Relaxed structures from a DFT study of the intrinsic stacking fault on (111) in a random diamond-cubic Si0.75Ge0.25 alloy

They can include metastable forms and reference structures, such as a clean host or a free molecule. Learned potentials proposed many of the starting structures, and made any amorphous part.

The alloy (36 Ge and 108 Si atoms), relaxed in r2SCAN:
144
Lattice="11.6584 -6.731 0 0 13.4619 0 0 -2.2437 19.0774" pbc="T T T"
Si 9.719 -5.635 0.396
Si 7.744 -2.253 0.39
Si 3.901 -2.245 0.384
Si 1.942 1.125 0.393
Si 5.797 1.134 0.367
Si 9.742 1.132 0.371
Si 0.022 4.51 0.419
Ge 3.875 4.457 0.42
Ge 7.761 4.48 0.393
Si 1.921 7.871 0.389
Si 5.855 7.872 0.387
Ge 0.015 11.208 0.391
Si 9.745 -5.616 2.744
Si 3.909 -2.265 2.747
Si 5.803 7.819 2.743
Ge 7.772 -2.223 2.774
Ge 5.807 1.141 2.762
Ge 9.734 1.145 2.774
Si 1.943 1.155 2.759
Si 0.018 4.498 2.783
Si 3.873 4.49 2.823
Si 7.736 4.479 2.793
Si 1.945 7.857 2.752
Si 0.012 11.187 2.788
Ge 7.768 -4.537 3.54
Si 0 2.251 3.54
Si 3.887 8.962 3.515
Ge 1.958 -1.114 3.561
Si 5.803 -1.124 3.551
Si 9.747 -1.121 3.571
Si 3.856 2.261 3.588
Si 7.763 2.262 3.586
Si 1.944 5.633 3.565
Si 5.814 5.603 3.57
Ge 9.712 5.595 3.572
Si 0.044 8.981 3.587
Ge 5.83 -1.081 5.942
Si 9.731 -1.087 5.926
Si 0.006 2.213 5.902
Si 3.913 2.232 5.944
Si 7.776 2.255 5.947
Si 11.657 2.255 5.948
Si 1.937 5.646 5.926
Si 5.829 5.594 5.937
Ge 3.843 8.951 5.92
Ge 7.78 -4.546 5.968
Si 1.938 -1.114 5.963
Si 9.712 5.596 5.97
Si 11.647 -6.735 6.704
Ge 9.751 -3.349 6.747
Si 7.81 0.028 6.738
Ge 1.949 3.374 6.686
Si 5.836 3.365 6.729
Si 9.714 3.361 6.702
Si 3.892 6.693 6.734
Si 0.001 6.751 6.723
Si 1.911 10.119 6.739
Ge 5.817 -3.37 6.775
Si 3.858 0.017 6.753
Si 7.768 6.668 6.773
Ge 11.62 -6.737 9.102
Si 9.703 -3.367 9.145
Si 3.902 -0.028 9.104
Si 7.804 -0.023 9.103
Si 11.628 -0.01 9.083
Ge 9.703 3.348 9.101
Ge 1.951 3.413 9.124
Si 5.835 3.401 9.096
Si 3.924 6.726 9.094
Si 7.757 6.73 9.134
Si 1.953 10.121 9.094
Si 5.828 -3.371 9.164
Si 9.672 -5.596 9.926
Si 3.89 -2.249 9.912
Si 7.766 -2.247 9.919
Si 11.623 -2.224 9.889
Ge 1.969 1.11 9.927
Ge 5.847 1.131 9.898
Si 9.716 1.089 9.914
Si 3.927 4.52 9.922
Si 7.754 4.503 9.927
Ge 1.946 7.843 9.86
Si 5.829 7.852 9.918
Si 0.013 11.194 9.888
Si 9.666 -5.591 12.305
Si 3.895 -2.269 12.291
Si 7.747 -2.238 12.307
Ge 11.621 -2.223 12.293
Si 1.959 1.123 12.322
Si 5.856 1.143 12.315
Si 9.702 1.122 12.295
Si 3.941 4.501 12.304
Si 7.77 4.488 12.309
Ge 11.656 4.452 12.298
Ge 1.955 7.835 12.319
Si 5.832 7.846 12.303
Ge 11.646 -6.698 13.111
Si 5.821 -3.381 13.093
Si 9.67 -3.366 13.099
Ge 3.906 -0.011 13.13
Si 7.772 0.004 13.066
Si 11.624 0.026 13.108
Si 9.68 3.344 13.109
Ge 1.976 3.375 13.121
Si 5.85 3.367 13.114
Si 3.927 6.715 13.119
Si 7.758 6.723 13.101
Si 1.979 10.097 13.096
Si 5.806 -3.394 15.48
Si 9.742 -3.361 15.468
Si 0.025 0.02 15.514
Si 3.884 0.001 15.548
Ge 7.757 0.04 15.478
Si 1.952 3.361 15.538
Si 5.816 3.372 15.501
Si 9.676 3.367 15.494
Ge 0.003 6.733 15.519
Si 3.903 6.715 15.498
Si 7.74 6.712 15.483
Ge 1.984 10.084 15.504
Ge 9.707 -5.613 16.274
Ge 7.772 -2.27 16.263
Si 3.923 -2.231 16.321
Si 1.947 1.125 16.318
Si 5.794 1.151 16.301
Si 9.709 1.156 16.312
Si 0.005 4.456 16.307
Si 3.886 4.488 16.274
Si 7.75 4.488 16.295
Ge 11.637 4.498 16.311
Si 1.99 7.826 16.312
Si 5.824 7.841 16.294
Ge 9.717 -5.605 18.714
Si 3.878 -2.25 18.681
Ge 7.767 -2.242 18.696
Si 1.912 1.108 18.681
Si 5.816 1.1 18.653
Si 9.718 1.106 18.66
Si 0.005 4.486 18.673
Ge 3.89 4.513 18.668
Si 7.776 4.507 18.663
Si 1.982 7.843 18.668
Si 5.83 7.856 18.666
Si 0.002 11.235 18.706

The alloy (36 Ge and 108 Si atoms), relaxed in r2SCAN:
144
Lattice="11.6584 -6.731 0 0 13.4619 0 1.9431 1.1218 19.0775" pbc="T T T"
Si 7.744 -2.255 0.384
Si 11.679 -2.222 0.417
Si 1.942 1.124 0.396
Si 5.793 1.133 0.368
Si 9.742 1.132 0.37
Ge 3.875 4.459 0.421
Ge 7.761 4.476 0.39
Ge 11.671 4.475 0.39
Si 9.717 7.824 0.393
Si 1.922 7.869 0.394
Si 5.853 7.87 0.39
Si 3.9 11.218 0.386
Si 5.803 7.818 2.746
Si 9.743 7.845 2.741
Si 3.909 11.198 2.748
Ge 7.772 -2.223 2.769
Si 11.677 -2.232 2.781
Ge 5.804 1.141 2.763
Ge 9.734 1.145 2.773
Si 1.943 1.156 2.761
Si 3.873 4.491 2.825
Si 7.736 4.477 2.791
Si 11.669 4.454 2.787
Si 1.945 7.854 2.757
Si 11.657 -4.479 3.535
Ge 7.769 8.927 3.538
Si 3.887 8.963 3.516
Si 5.804 -1.123 3.551
Si 9.747 -1.121 3.568
Si 3.856 2.264 3.591
Si 7.764 2.262 3.586
Si 11.703 2.25 3.589
Si 1.944 5.633 3.571
Si 5.816 5.603 3.573
Ge 9.711 5.595 3.57
Ge 1.958 12.348 3.557
Si 11.664 -4.516 5.896
Ge 5.83 -1.078 5.942
Si 9.732 -1.087 5.923
Si 3.912 2.235 5.947
Si 7.778 2.256 5.946
Si 1.938 5.645 5.933
Si 5.831 5.595 5.942
Ge 3.844 8.954 5.921
Si 11.658 2.255 5.95
Si 9.713 5.595 5.969
Ge 7.781 8.92 5.966
Si 1.939 12.35 5.959
Ge 9.752 -3.349 6.747
Si 7.812 0.028 6.734
Si 11.658 0.019 6.726
Ge 1.945 3.37 6.691
Si 5.838 3.362 6.73
Si 9.716 3.36 6.706
Si 3.893 6.696 6.738
Si 11.648 6.729 6.694
Si 1.911 10.122 6.737
Si 3.856 0.018 6.753
Si 7.771 6.672 6.771
Ge 5.817 10.094 6.775
Si 9.705 -3.368 9.147
Si 3.9 -0.031 9.104
Si 7.804 -0.026 9.098
Si 11.623 -0.012 9.088
Ge 9.705 3.347 9.108
Ge 1.944 3.405 9.131
Si 5.836 3.395 9.097
Si 3.925 6.73 9.098
Si 7.761 6.734 9.13
Ge 11.622 6.728 9.09
Si 1.953 10.125 9.09
Si 5.83 10.091 9.164
Si 7.769 -2.247 9.916
Si 11.619 -2.224 9.901
Ge 1.964 1.101 9.943
Ge 5.849 1.121 9.897
Si 9.709 1.084 9.924
Si 3.924 4.516 9.905
Si 7.753 4.509 9.918
Si 11.675 4.474 9.884
Ge 1.94 7.849 9.854
Si 5.835 7.855 9.92
Si 9.68 7.863 9.928
Si 3.89 11.21 9.913
Si 7.758 -2.244 12.301
Ge 11.615 -2.224 12.31
Si 1.951 1.082 12.349
Si 5.832 1.084 12.315
Si 9.684 1.12 12.309
Si 3.914 4.483 12.274
Si 7.785 4.506 12.293
Ge 11.661 4.501 12.293
Ge 1.924 7.873 12.308
Si 5.868 7.865 12.304
Si 9.71 7.858 12.311
Si 3.897 11.211 12.296
Si 9.664 -3.38 13.111
Si 3.898 -0.026 13.087
Si 7.76 -0.02 13.107
Si 11.62 0.034 13.119
Ge 5.845 3.349 13.121
Ge 1.974 3.356 13.107
Si 9.692 3.363 13.06
Ge 3.921 6.718 13.127
Si 7.788 6.732 13.108
Si 11.645 6.761 13.123
Si 1.971 10.126 13.102
Si 5.832 10.099 13.096
Si 9.678 -3.384 15.488
Ge 3.926 -0.021 15.501
Si 7.751 -0.03 15.489
Si 11.686 0.013 15.481
Si 1.98 3.386 15.512
Si 5.825 3.368 15.542
Ge 9.695 3.406 15.472
Si 3.896 6.719 15.542
Si 7.758 6.737 15.496
Si 11.62 6.743 15.503
Ge 1.957 10.1 15.515
Si 5.838 10.083 15.484
Si 7.76 -2.259 16.295
Ge 11.653 -2.248 16.263
Ge 1.927 1.135 16.317
Si 5.863 1.134 16.315
Ge 9.714 1.1 16.27
Si 3.893 4.489 16.327
Si 7.734 4.516 16.3
Si 11.653 4.522 16.299
Si 1.953 7.825 16.31
Si 5.828 7.856 16.267
Si 9.689 7.854 16.298
Si 3.935 11.191 16.322
Si 7.769 -2.243 18.667
Ge 11.662 -2.242 18.707
Si 1.948 1.138 18.71
Si 5.819 1.116 18.677
Ge 9.709 1.125 18.7
Si 3.857 4.473 18.686
Si 7.757 4.465 18.652
Si 11.661 4.47 18.65
Si 1.951 7.852 18.675
Ge 5.833 7.88 18.664
Si 9.716 7.871 18.665
Si 3.926 11.207 18.676

The alloy (36 Ge and 108 Si atoms), relaxed in r2SCAN:
144
Lattice="11.6584 -6.731 0 0 13.4619 0 -1.9431 1.1218 19.078" pbc="T T T"
Si 7.747 -2.253 0.391
Si 3.9 -2.247 0.377
Si 1.943 1.125 0.394
Si 5.797 1.13 0.364
Si 9.742 1.133 0.379
Si 0.022 4.508 0.418
Ge 3.875 4.457 0.416
Ge 7.764 4.478 0.39
Si 9.72 7.826 0.398
Si 1.923 7.871 0.388
Si 5.856 7.868 0.387
Ge 0.015 11.206 0.394
Si 9.744 -5.615 2.746
Si 5.804 7.817 2.744
Si 3.909 11.196 2.741
Ge 7.774 -2.222 2.775
Ge 5.807 1.138 2.759
Ge 9.734 1.145 2.78
Si 1.943 1.156 2.76
Si 0.018 4.498 2.783
Si 3.872 4.49 2.82
Si 7.738 4.478 2.79
Si 1.946 7.856 2.751
Si 0.012 11.186 2.79
Si 5.801 -1.124 3.549
Si -0.001 2.252 3.54
Ge 7.766 8.927 3.541
Si 3.887 8.963 3.512
Ge 1.958 -1.114 3.558
Si 9.748 -1.121 3.576
Si 3.856 2.262 3.585
Si 7.761 2.263 3.587
Si 1.944 5.634 3.566
Si 5.814 5.601 3.57
Ge 9.711 5.597 3.572
Si 0.045 8.982 3.589
Ge 5.826 -1.081 5.94
Si 9.731 -1.086 5.932
Si 0.004 2.215 5.901
Si 3.913 2.233 5.941
Si 7.774 2.258 5.947
Si 1.936 5.646 5.928
Si 5.828 5.593 5.938
Si -0.001 8.988 5.949
Ge 3.843 8.954 5.917
Si 1.939 -1.114 5.96
Si 9.711 5.598 5.969
Ge 7.777 8.92 5.969
Si 7.807 0.029 6.735
Ge 1.949 3.371 6.682
Si 5.835 3.363 6.733
Si 9.714 3.362 6.701
Si 3.891 6.696 6.733
Si 0.003 6.753 6.728
Si 1.912 10.121 6.738
Si -0.01 13.458 6.697
Ge 9.75 -3.35 6.753
Si 3.857 0.018 6.752
Si 7.766 6.67 6.77
Ge 5.813 10.093 6.778
Si 3.9 -0.029 9.103
Si 7.798 -0.024 9.099
Ge 9.705 3.348 9.099
Ge 1.951 3.407 9.12
Si 5.833 3.397 9.101
Si -0.028 6.723 9.09
Si 3.923 6.731 9.093
Si 7.757 6.731 9.129
Si 1.956 10.123 9.092
Ge -0.035 13.454 9.094
Si 9.703 -3.37 9.153
Si 5.825 10.092 9.168
Si 7.764 -2.244 9.917
Ge 1.968 1.107 9.935
Ge 5.843 1.124 9.908
Si 9.71 1.086 9.909
Si -0.031 4.506 9.883
Si 3.921 4.523 9.913
Si 7.755 4.506 9.919
Ge 1.948 7.851 9.868
Si 5.831 7.852 9.922
Si 9.676 7.856 9.925
Si 0.017 11.195 9.883
Si 3.887 11.216 9.919
Si 3.891 -2.235 12.304
Si 7.728 -2.224 12.3
Si 1.955 1.087 12.339
Si 5.817 1.124 12.334
Si 9.67 1.135 12.284
Ge -0.003 4.49 12.28
Si 3.933 4.506 12.291
Si 7.764 4.489 12.297
Si 9.699 7.813 12.303
Ge 1.989 7.872 12.328
Si 5.845 7.851 12.308
Ge 0.002 11.208 12.293
Ge 9.671 -3.388 13.109
Si -0.004 0.013 13.085
Si 3.889 -0.014 13.117
Si 7.758 0.007 13.094
Ge 1.99 3.354 13.127
Si 5.84 3.37 13.068
Si 9.682 3.356 13.076
Si 3.939 6.716 13.125
Si 7.767 6.715 13.11
Ge -0.035 6.766 13.144
Si 1.979 10.128 13.129
Si 5.813 10.093 13.092
Si 9.738 -3.353 15.512
Ge 0.03 -0.013 15.497
Si 3.867 -0.03 15.496
Si 7.807 0.005 15.467
Si 1.944 3.373 15.545
Ge 5.814 3.408 15.478
Ge 9.719 3.358 15.499
Si 3.879 6.735 15.506
Si 7.739 6.734 15.496
Si 1.959 10.091 15.503
Si 5.798 10.079 15.477
Si -0.002 6.728 15.551
Ge 7.765 -2.248 16.271
Si 1.975 1.136 16.313
Ge 5.836 1.097 16.264
Si 9.717 1.094 16.321
Si 0.001 4.488 16.314
Si 3.852 4.516 16.308
Si 7.771 4.519 16.305
Si 1.943 7.856 16.264
Si 5.811 7.855 16.295
Ge 9.693 7.863 16.322
Si 0.039 11.193 16.308
Si 3.885 11.205 16.302
Si 9.718 -5.593 18.714
Si 3.89 -2.243 18.671
Ge 7.775 -2.24 18.713
Si 1.932 1.116 18.675
Ge 5.828 1.124 18.697
Si 9.718 1.123 18.682
Si -0.032 4.471 18.678
Si 3.874 4.464 18.656
Si 7.778 4.47 18.656
Ge 1.948 7.879 18.662
Si 5.835 7.873 18.662
Si 0.035 11.208 18.665

The alloy (36 Ge and 108 Si atoms), relaxed in r2SCAN:
144
Lattice="11.6584 -6.731 0 0 13.4619 0 1.9431 1.1218 19.0783" pbc="T T T"
Si 7.744 -2.257 0.394
Si 11.685 -2.217 0.416
Si 1.942 1.128 0.407
Si 5.788 1.13 0.366
Si 9.746 1.13 0.376
Ge 3.879 4.459 0.426
Ge 7.76 4.473 0.398
Ge 11.67 4.475 0.396
Si 9.718 7.825 0.402
Si 1.927 7.874 0.402
Si 5.852 7.869 0.392
Si 3.898 11.217 0.389
Si 5.801 7.818 2.749
Si 9.743 7.846 2.75
Ge 7.772 -2.225 2.778
Si 11.679 -2.231 2.781
Ge 5.801 1.139 2.763
Ge 9.736 1.143 2.779
Si 1.942 1.159 2.769
Si 3.874 4.491 2.829
Si 7.736 4.475 2.797
Si 11.667 4.455 2.792
Si 1.948 7.857 2.764
Si 3.907 11.197 2.751
Si 11.656 -4.477 3.543
Ge 7.766 8.925 3.546
Si 3.887 8.964 3.524
Si 5.801 -1.125 3.554
Si 9.748 -1.124 3.573
Si 3.855 2.263 3.597
Si 7.761 2.259 3.587
Si 11.703 2.25 3.595
Si 1.944 5.633 3.573
Si 5.815 5.601 3.575
Ge 9.709 5.595 3.577
Ge 1.955 12.349 3.561
Si 11.664 -4.514 5.904
Ge 5.828 -1.081 5.945
Si 9.734 -1.089 5.928
Si 7.776 2.254 5.948
Si 1.938 5.644 5.935
Si 5.829 5.592 5.942
Ge 3.843 8.955 5.928
Si 3.912 2.234 5.952
Si 11.657 2.256 5.957
Si 9.71 5.595 5.976
Ge 7.778 8.918 5.974
Si 1.936 12.35 5.962
Si 7.813 0.026 6.736
Si 11.661 0.02 6.73
Ge 1.947 3.372 6.699
Si 5.838 3.362 6.735
Si 9.713 3.359 6.712
Si 3.894 6.695 6.738
Si 11.647 6.73 6.702
Si 1.911 10.126 6.744
Ge 9.751 -3.35 6.755
Si 3.856 0.017 6.754
Si 7.766 6.669 6.775
Ge 5.817 10.093 6.785
Si 3.901 -0.031 9.105
Si 7.805 -0.027 9.099
Si 11.63 -0.01 9.092
Ge 9.702 3.347 9.114
Ge 1.95 3.407 9.141
Si 5.838 3.394 9.103
Si 3.927 6.729 9.097
Si 7.754 6.731 9.134
Ge 11.621 6.728 9.099
Si 1.954 10.129 9.099
Si 9.704 -3.369 9.156
Si 5.829 10.092 9.175
Si 7.768 -2.246 9.919
Si 11.623 -2.224 9.899
Ge 1.968 1.102 9.938
Ge 5.849 1.118 9.894
Si 9.713 1.083 9.919
Si 3.929 4.52 9.913
Si 7.752 4.508 9.926
Si 11.669 4.472 9.886
Ge 1.948 7.852 9.852
Si 5.83 7.855 9.927
Si 9.67 7.858 9.922
Si 3.892 11.215 9.921
Si 7.76 -2.245 12.286
Ge 11.625 -2.227 12.286
Si 1.958 1.086 12.322
Si 5.863 1.097 12.293
Si 9.703 1.114 12.284
Si 3.938 4.502 12.269
Si 7.756 4.488 12.288
Ge 11.647 4.501 12.279
Si 9.659 7.826 12.281
Ge 1.961 7.899 12.287
Si 5.831 7.854 12.297
Si 3.906 11.232 12.288
Si 7.77 2.249 13.04
Ge 11.633 -4.541 13.09
Si 5.838 -1.124 13.09
Si 9.664 -1.109 13.094
Ge 3.913 2.245 13.094
Si 11.63 2.237 13.06
Ge 1.987 5.606 13.105
Si 5.84 5.619 13.097
Si 9.671 5.613 13.094
Si 3.924 9.01 13.095
Si 7.762 8.982 13.081
Si 1.974 12.327 13.081
Si 11.625 -4.508 15.497
Si 9.671 -1.151 15.461
Si 5.827 -1.128 15.48
Ge 11.691 2.242 15.464
Si 3.906 2.273 15.51
Ge 7.726 2.268 15.454
Si 1.989 5.616 15.512
Si 5.827 5.624 15.482
Si 9.699 5.622 15.482
Si 3.914 8.973 15.477
Si 7.77 8.976 15.469
Ge 1.959 12.307 15.491
Si 5.841 7.857 16.243
Si 7.756 -2.257 16.281
Ge 11.657 -2.239 16.256
Si 5.794 1.103 16.293
Ge 9.7 1.093 16.268
Ge 1.946 1.152 16.311
Si 3.91 4.497 16.304
Si 7.759 4.526 16.276
Si 11.626 4.497 16.284
Si 1.997 7.846 16.29
Si 9.696 7.856 16.286
Si 3.927 11.187 16.296
Si 7.757 4.463 18.648
Si 7.77 -2.243 18.67
Ge 11.663 -2.24 18.715
Si 1.95 1.142 18.72
Si 5.81 1.114 18.676
Ge 9.709 1.123 18.71
Si 3.863 4.475 18.683
Si 11.659 4.467 18.655
Si 1.961 7.861 18.674
Ge 5.831 7.878 18.66
Si 9.716 7.869 18.67
Si 3.923 11.208 18.673

The alloy (36 Ge and 108 Si atoms), relaxed in r2SCAN:
144
Lattice="11.6584 -6.731 0 0 13.4619 0 -1.9431 1.1218 19.0775" pbc="T T T"
Si 7.749 -2.256 0.395
Si 3.895 -2.243 0.378
Si 1.936 1.13 0.401
Si 5.794 1.129 0.378
Si 9.742 1.13 0.378
Si 0.022 4.508 0.421
Ge 3.877 4.456 0.42
Ge 7.767 4.474 0.399
Si 9.72 7.824 0.401
Si 1.922 7.876 0.393
Si 5.859 7.868 0.396
Ge 0.007 11.21 0.407
Si 3.907 11.197 2.743
Si 9.746 -5.616 2.75
Ge 7.776 -2.224 2.779
Ge 5.805 1.137 2.771
Ge 9.733 1.143 2.781
Si 1.94 1.158 2.766
Si 0.019 4.497 2.785
Si 3.874 4.489 2.824
Si 7.739 4.476 2.799
Si 5.805 7.817 2.752
Si 1.948 7.858 2.756
Si 0.008 11.188 2.8
Si -0.001 2.253 3.547
Ge 7.77 8.926 3.547
Si 3.89 8.964 3.519
Ge 1.958 -1.113 3.561
Si 5.802 -1.128 3.553
Si 9.751 -1.123 3.576
Si 3.855 2.262 3.594
Si 7.763 2.26 3.593
Si 1.946 5.633 3.567
Si 5.816 5.6 3.575
Ge 9.71 5.597 3.582
Si 0.045 8.981 3.592
Ge 5.829 -1.083 5.945
Si 9.734 -1.089 5.932
Si 0.006 2.216 5.907
Si 1.939 5.645 5.929
Si 5.829 5.592 5.943
Ge 3.845 8.955 5.925
Si 1.938 -1.112 5.963
Si 3.912 2.234 5.95
Si 7.777 2.255 5.953
Si 9.71 5.596 5.978
Ge 7.78 8.919 5.975
Si -0.001 8.987 5.953
Si 7.81 0.025 6.737
Ge 1.947 3.374 6.696
Si 5.836 3.362 6.738
Si 9.714 3.361 6.712
Si 3.891 6.695 6.736
Si 0.004 6.752 6.726
Si 1.91 10.123 6.74
Si -0.013 13.46 6.702
Ge 9.751 -3.35 6.757
Si 3.857 0.017 6.755
Si 7.765 6.67 6.779
Ge 5.817 10.093 6.788
Si 3.901 -0.03 9.106
Si 7.802 -0.027 9.101
Ge 9.701 3.348 9.114
Ge 1.949 3.408 9.137
Si 5.835 3.396 9.106
Si -0.027 6.721 9.086
Si 3.922 6.73 9.095
Si 7.753 6.732 9.138
Si 1.951 10.126 9.095
Ge -0.041 13.457 9.098
Si 9.703 -3.371 9.158
Si 5.829 10.093 9.179
Si 7.771 -2.245 9.927
Ge 1.965 1.103 9.929
Ge 5.849 1.122 9.901
Si 9.715 1.082 9.908
Si -0.036 4.508 9.892
Si 3.926 4.523 9.916
Si 7.751 4.508 9.927
Ge 1.946 7.852 9.86
Si 5.826 7.853 9.924
Si 9.673 7.858 9.931
Si 0.011 11.201 9.887
Si 3.887 11.213 9.916
Si 3.898 -2.233 12.28
Si 7.768 -2.244 12.297
Si 1.952 1.089 12.309
Si 5.865 1.1 12.303
Si 9.709 1.113 12.269
Ge -0.032 4.506 12.277
Si 3.935 4.505 12.274
Si 7.759 4.486 12.289
Si 5.827 7.85 12.291
Si 9.664 7.827 12.292
Ge 1.957 7.898 12.301
Ge -0.009 11.23 12.28
Si 7.786 2.245 13.04
Si 1.971 -1.128 13.08
Si 5.831 -1.131 13.072
Si 9.678 -1.099 13.101
Ge -0.018 2.202 13.098
Ge 3.902 2.245 13.086
Ge 1.979 5.601 13.115
Si 5.841 5.618 13.1
Si 9.675 5.609 13.094
Si -0.036 8.969 13.069
Si 3.927 9.01 13.096
Si 7.756 8.974 13.074
Si 5.794 -1.148 15.449
Ge 1.945 -1.114 15.492
Si 9.74 -1.113 15.474
Si 0.013 2.268 15.51
Si 3.849 2.278 15.499
Ge 7.8 2.253 15.453
Si 1.957 5.605 15.527
Si 5.827 5.614 15.487
Si 9.709 5.592 15.478
Ge 0.003 8.963 15.478
Si 3.904 8.97 15.478
Si 7.748 8.952 15.453
Ge 7.771 -2.248 16.25
Ge 9.715 -5.607 16.293
Ge 5.791 1.109 16.251
Si 9.723 1.09 16.306
Si 1.935 1.159 16.302
Si 0.005 4.5 16.289
Si 3.894 4.497 16.289
Si 7.769 4.512 16.278
Si 1.98 7.844 16.253
Si 5.83 7.849 16.278
Si -0.023 11.224 16.293
Si 3.901 11.19 16.296
Si 9.717 -5.594 18.708
Si 3.89 -2.244 18.678
Ge 7.777 -2.245 18.709
Si 1.926 1.125 18.682
Ge 5.823 1.121 18.7
Si 9.723 1.122 18.683
Si -0.032 4.476 18.673
Si 3.879 4.459 18.659
Si 7.779 4.466 18.652
Ge 1.95 7.881 18.665
Si 5.837 7.868 18.665
Si 0.023 11.216 18.668

The alloy (36 Ge and 108 Si atoms), relaxed in r2SCAN:
144
Lattice="11.6584 -6.731 0 0 13.4619 0 0 -2.2437 19.0778" pbc="T T T"
Si 9.718 -5.636 0.406
Si 7.745 -2.253 0.389
Si 3.9 -2.244 0.388
Si 1.94 1.127 0.394
Si 5.794 1.126 0.375
Si 9.742 1.125 0.388
Si 0.021 4.514 0.418
Ge 3.878 4.454 0.428
Ge 7.76 4.471 0.39
Si 1.923 7.876 0.398
Si 5.857 7.873 0.398
Ge 0.012 11.207 0.396
Si 9.744 -5.614 2.752
Si 3.909 -2.264 2.751
Ge 7.773 -2.222 2.776
Ge 5.805 1.137 2.77
Ge 9.733 1.14 2.787
Si 1.942 1.158 2.76
Si 0.018 4.5 2.783
Si 3.874 4.49 2.829
Si 7.736 4.476 2.792
Si 5.804 7.821 2.753
Si 1.946 7.859 2.76
Si 0.01 11.187 2.792
Ge 7.768 -4.533 3.547
Si 0 2.255 3.543
Si 3.888 8.965 3.524
Ge 1.957 -1.111 3.561
Si 5.803 -1.125 3.557
Si 9.748 -1.123 3.579
Si 3.855 2.262 3.593
Si 7.762 2.262 3.591
Si 1.944 5.635 3.569
Si 5.816 5.603 3.574
Ge 9.709 5.596 3.576
Si 0.044 8.983 3.594
Ge 5.83 -1.082 5.947
Si 9.733 -1.089 5.933
Si 0.006 2.216 5.905
Si 3.911 2.233 5.948
Si 1.937 5.645 5.93
Si 5.829 5.594 5.942
Ge 3.844 8.956 5.929
Ge 7.779 -4.542 5.975
Si 1.938 -1.111 5.962
Si 7.776 2.256 5.952
Si 11.657 2.258 5.954
Si 9.71 5.595 5.975
Si 11.646 -6.734 6.702
Si 7.812 0.026 6.738
Ge 1.948 3.373 6.694
Si 5.835 3.362 6.733
Si 9.714 3.36 6.713
Si 3.891 6.693 6.736
Si 0.003 6.752 6.728
Si 1.91 10.124 6.743
Ge 5.817 -3.369 6.788
Ge 9.751 -3.351 6.757
Si 3.858 0.016 6.755
Si 7.766 6.669 6.777
Ge 11.62 -6.738 9.1
Si 3.902 -0.032 9.106
Si 7.804 -0.027 9.102
Si 11.63 -0.009 9.089
Ge 9.702 3.346 9.115
Ge 1.951 3.408 9.134
Si 5.834 3.394 9.101
Si 3.922 6.726 9.096
Si 7.754 6.729 9.138
Si 1.952 10.126 9.097
Si 5.83 -3.37 9.179
Si 9.703 -3.371 9.157
Si 9.674 -5.603 9.928
Si 3.889 -2.25 9.918
Si 7.77 -2.244 9.928
Si 11.624 -2.223 9.889
Ge 1.968 1.104 9.928
Ge 5.85 1.122 9.897
Si 9.712 1.083 9.916
Si 3.927 4.519 9.918
Si 7.749 4.503 9.923
Ge 1.947 7.851 9.858
Si 5.826 7.852 9.921
Si 0.012 11.199 9.892
Si 9.663 -5.633 12.288
Si 3.9 -2.232 12.284
Si 7.765 -2.24 12.299
Ge 11.628 -2.224 12.272
Si 1.957 1.091 12.308
Si 5.865 1.101 12.298
Si 9.706 1.114 12.279
Si 3.936 4.501 12.278
Si 7.754 4.48 12.284
Ge 11.648 4.495 12.287
Ge 1.959 7.898 12.297
Si 5.824 7.851 12.287
Si 7.752 -4.486 13.067
Ge 11.643 -4.528 13.091
Si 1.973 -1.125 13.074
Si 5.829 -1.122 13.079
Si 9.68 -1.102 13.1
Ge 3.908 2.241 13.098
Si 7.778 2.244 13.055
Si 11.626 2.231 13.074
Ge 1.98 5.603 13.112
Si 5.843 5.62 13.095
Si 9.667 5.608 13.08
Si 3.925 9.01 13.1
Si 7.737 -4.5 15.445
Ge 1.973 -1.096 15.481
Si 5.795 -1.109 15.46
Si 9.742 -1.123 15.471
Ge 7.763 2.238 15.478
Si 0.024 2.268 15.501
Si 3.884 2.261 15.517
Si 1.965 5.599 15.522
Si 5.825 5.617 15.479
Si 9.673 5.602 15.456
Ge 0.006 8.924 15.484
Si 3.904 8.974 15.485
Ge 7.765 -2.24 16.238
Ge 9.711 -5.599 16.254
Si 3.91 -2.263 16.296
Si 5.791 1.107 16.279
Si 9.708 1.079 16.297
Si 1.948 1.166 16.305
Si 0.014 4.497 16.287
Si 3.902 4.492 16.267
Si 7.755 4.513 16.288
Ge 11.628 4.498 16.301
Si 1.992 7.831 16.289
Si 5.828 7.847 16.279
Ge 9.717 -5.608 18.712
Si 3.874 -2.249 18.677
Ge 7.767 -2.241 18.692
Si 1.913 1.113 18.682
Si 5.813 1.087 18.651
Si 9.721 1.091 18.663
Si 0.009 4.495 18.675
Ge 3.893 4.513 18.677
Si 7.776 4.507 18.67
Si 11.657 4.506 18.711
Si 1.981 7.848 18.668
Si 5.83 7.855 18.668
